Relaxed structures: Pm-3m LaZn(110) on I41/amd Sn(101)

4 cells of LaZn(110) on 4 of Sn(101), with [1-1-2] along [1-1-1]; the film is strained by +2.3% and −4.0% in the plane and +0.7% along its normal. The learned potential PET-MAD placed the film on the substrate, for up to three pairs of terminations. DFT then relaxed up to 6 Å on each side of the interface, with the rest of the substrate held and the rest of the film rigid, and the same atoms of each slab alone.

The interface (20 La, 40 Sn and 20 Zn atoms), relaxed in r2SCAN+rVV10:
80
Lattice="-8.8473 0 0 3.2769 -8.7727 0 0 0 38.4" pbc="T T F"
Sn -5.461 -4.799 6.823
Sn -1.038 -4.799 6.823
Sn -4.888 -0.412 6.823
Sn -0.464 -0.412 6.823
Sn -3.852 -7.27 7.428
Sn 0.572 -7.27 7.428
Sn -7.702 -2.884 7.428
Sn -3.278 -2.884 7.428
Sn -6.577 -5.774 9.491
Sn -2.153 -5.774 9.491
Sn -6.003 -1.388 9.491
Sn -1.58 -1.388 9.491
Sn -4.929 -8.211 10.156
Sn -0.505 -8.211 10.156
Sn -4.356 -3.825 10.156
Sn 0.068 -3.825 10.156
Sn -3.277 -6.759 12.285
Sn 1.147 -6.759 12.285
Sn -7.127 -2.373 12.285
Sn -2.704 -2.373 12.285
Sn -5.489 -4.818 12.984
Sn -1.065 -4.818 12.984
Sn -4.915 -0.432 12.984
Sn -0.492 -0.432 12.984
Sn 0.613 -3.279 15.016
Sn 0.054 -7.768 15.076
Sn -3.818 -3.436 15.093
Sn -4.591 -7.96 15.326
Sn -2.37 -6.043 15.62
Sn -6.576 -5.775 15.694
Sn -5.972 -1.444 15.699
Sn -1.653 -1.452 15.762
Sn -0.443 -4.498 17.398
Sn -4.957 -4.383 17.808
Sn 0.39 -7.316 18.052
Sn -0.166 -0.072 18.137
Sn -4.98 -0.589 18.326
Sn -2.526 -2.52 18.352
Sn -3.445 -6.663 18.831
Sn -7.301 -2.958 19.026
La 2.246 -6.552 20.515
La -1.087 -4.743 20.532
Zn -1.432 -1.19 20.744
Zn -0.63 -8.143 20.805
La -4.299 -2.678 20.94
La -7.134 -0.328 20.936
Zn -3.844 -5.822 21.524
Zn -7.132 -3.667 21.616
Zn 0.397 -5.511 23.305
Zn -2.488 -4.01 23.37
Zn -5.303 -7.861 23.477
La -2.669 -0.256 23.493
Zn -5.726 -1.616 23.586
La -2.24 -7.158 23.699
La 0.092 -2.353 23.707
La -5.485 -4.789 23.866
Zn -0.939 -8.034 26.319
La 1.969 -6.938 26.319
Zn -3.97 -5.841 26.319
La -1.062 -4.745 26.319
Zn -7.001 -3.648 26.319
La -4.093 -2.552 26.319
Zn -1.184 -1.455 26.319
La -7.124 -0.358 26.319
La -2.439 -6.933 28.867
La -5.47 -4.74 28.867
La 0.346 -2.546 28.867
La -2.685 -0.353 28.867
Zn -5.349 -8.019 29.123
Zn 0.467 -5.826 29.123
Zn -2.564 -3.633 29.123
Zn -5.595 -1.44 29.123
Zn -0.933 -8.033 31.407
Zn -3.964 -5.84 31.407
Zn -6.995 -3.647 31.407
Zn -1.179 -1.453 31.407
La 1.971 -6.932 31.626
La -1.06 -4.739 31.626
La -4.091 -2.545 31.626
La -7.122 -0.352 31.626

The strained slab of Pm-3m LaZn(110) alone (20 La and 20 Zn atoms), relaxed in r2SCAN+rVV10:
40
Lattice="-8.8473 0 0 3.2769 -8.7727 0 0 0 24" pbc="T T F"
La 2.017 -6.911 6.606
La -1.014 -4.717 6.606
La -4.045 -2.524 6.607
La -7.076 -0.332 6.608
Zn -0.893 -8.008 6.97
Zn -3.922 -5.818 6.971
Zn -6.956 -3.622 6.972
Zn -1.137 -1.432 6.97
Zn -5.304 -7.988 9.082
Zn 0.513 -5.796 9.08
Zn -2.519 -3.604 9.081
Zn -5.549 -1.413 9.083
La -2.396 -6.897 9.46
La -5.428 -4.703 9.459
La 0.388 -2.509 9.461
La -2.642 -0.317 9.458
Zn -0.892 -8.009 12
La 2.016 -6.912 12
Zn -3.923 -5.816 12
La -1.015 -4.719 12
Zn -6.954 -3.623 12
La -4.046 -2.526 12
Zn -1.138 -1.429 12
La -7.077 -0.333 12
La -2.392 -6.907 14.548
La -5.423 -4.714 14.548
La 0.393 -2.521 14.548
La -2.638 -0.328 14.548
Zn -5.302 -7.994 14.803
Zn 0.514 -5.801 14.803
Zn -2.517 -3.607 14.803
Zn -5.548 -1.414 14.803
Zn -0.886 -8.007 17.087
Zn -3.917 -5.814 17.087
Zn -6.948 -3.621 17.087
Zn -1.132 -1.428 17.087
La 2.018 -6.906 17.306
La -1.013 -4.713 17.306
La -4.044 -2.52 17.306
La -7.075 -0.327 17.306
